Relaxed point defects in SrHfS3 (Pnma)

Each is one defect in a periodic cell, named by the atoms that it adds and removes. Nearby atoms may have rearranged, and its site needn't be the most stable one. Unless it was free, the lattice is the bulk crystal's, which may come from another functional.

One interstitial H atom (HHf12S36Sr12, charge +1), loosely relaxed in r2SCAN:
61
Lattice="-7.0867 0 6.7423 0 -9.7462 6.7423 7.0867 9.7462 6.7423" pbc="T T T"
Hf -0.004 0.001 3.383
S 0.119 -2.426 3.999
S 2.137 0.462 4.694
S 2.14 4.41 4.686
S -1.417 -5.307 5.41
S -1.447 0.532 5.443
S -3.413 -2.471 6.086
Sr 0.463 -7.313 6.443
Sr 0.576 2.429 6.603
Hf -3.556 -0.137 6.709
Hf 3.55 4.891 6.747
Hf 3.545 0.017 6.764
Sr -0.524 -2.473 6.91
S 3.47 2.437 7.339
S -3.737 2.427 7.545
S 1.416 -0.484 8.049
S 1.425 -4.431 8.065
S -5.668 -0.464 8.058
S 1.416 5.317 8.05
H -4.803 2.421 8.37
S -2.143 -4.446 8.799
S -2.117 -0.486 8.771
S 4.951 5.33 8.801
S 4.965 9.299 8.789
S -0.062 -7.317 9.428
S -0.114 2.422 9.497
Sr -4.08 -2.442 9.931
Sr 3.009 7.313 9.924
Sr 3.003 -2.444 9.973
Hf -0.017 -4.888 10.14
Hf 0.001 -0.017 10.099
Hf 0.004 4.873 10.104
Sr -2.994 -7.317 10.2
Sr 4.085 2.429 10.263
Sr -2.906 2.436 10.481
S 0.104 -2.465 10.73
S 0.134 7.307 10.725
S -4.938 -9.277 11.435
S -4.936 -5.346 11.431
S 2.138 0.437 11.417
S 2.138 4.406 11.418
S 5.668 0.429 12.149
S -1.447 -5.425 12.189
S -1.384 0.416 12.186
S -1.381 4.438 12.19
S -3.41 -2.419 12.823
S 3.661 -2.443 12.867
Sr 0.537 2.422 13.33
Hf -3.564 -4.747 13.464
Hf 3.539 -0.017 13.467
Hf 3.541 4.827 13.478
Sr -0.521 -2.437 13.646
Sr -0.532 7.31 13.631
S 3.426 2.422 14.072
S 1.412 -0.458 14.794
S 1.421 5.34 14.794
S -2.133 -4.405 15.53
S -2.13 -0.472 15.537
S -0.099 2.436 16.259
Hf 0.003 -0.014 16.842
Hf 0.003 4.883 16.837

One interstitial H atom (HHf12S36Sr12, charge -1), loosely relaxed in r2SCAN:
61
Lattice="-7.0867 0 6.7423 0 -9.7462 6.7423 7.0867 9.7462 6.7423" pbc="T T T"
Hf -0.059 0.023 3.425
S 0.136 -2.434 3.947
S 2.138 0.459 4.681
S 2.149 4.416 4.666
S -1.363 -5.386 5.415
S -1.418 0.433 5.474
S -3.208 -2.52 5.729
Sr 0.547 -7.326 6.645
Sr 0.512 2.43 6.575
Hf -3.502 -4.809 6.694
Hf 3.542 4.864 6.721
Hf 3.542 -0.013 6.759
Sr -0.47 -2.404 6.858
Hf -3.642 -0.306 6.868
S -3.647 2.391 7.344
S 3.397 2.443 7.363
H -3.934 -1.757 7.896
S -5.907 -0.246 8.005
S 1.376 5.315 8.02
S 1.403 -4.407 8.069
S 1.422 -0.449 8.088
S -2.117 -4.31 8.764
S -2.051 -0.396 8.848
S 4.954 5.311 8.793
S 4.903 9.318 8.825
S -0.083 2.45 9.508
S -0.182 -7.26 9.557
Sr 2.933 7.307 9.762
Sr -4.055 -2.379 10.027
Sr 3.02 -2.43 9.969
Hf -7.052 -4.865 10.101
Hf -0.025 -4.845 10.115
Hf 0.005 0.001 10.148
Hf 0.014 4.86 10.122
Sr -2.984 2.433 10.244
Sr 4.121 2.445 10.247
Sr -3.041 -7.367 10.361
S 0.096 7.306 10.724
S 0.169 -2.42 10.803
S -4.935 -5.31 11.425
S 2.164 0.504 11.439
S 2.149 4.394 11.411
S -4.982 -9.351 11.456
S -1.415 -5.288 12.185
S -1.399 0.486 12.202
S 5.671 0.475 12.162
S -1.401 4.41 12.178
S -3.45 -2.444 12.931
S 3.653 -2.424 12.899
Sr 0.583 2.46 13.319
Hf -3.545 -4.964 13.534
Hf 3.557 0.061 13.489
Sr -0.582 -2.433 13.677
Sr -0.558 7.332 13.659
S 3.46 2.477 14.141
S 1.372 -0.428 14.757
S 1.444 5.379 14.764
S -2.152 -4.44 15.576
S -2.142 -0.434 15.557
S -0.079 2.444 16.211
Hf 0.039 0.016 16.875
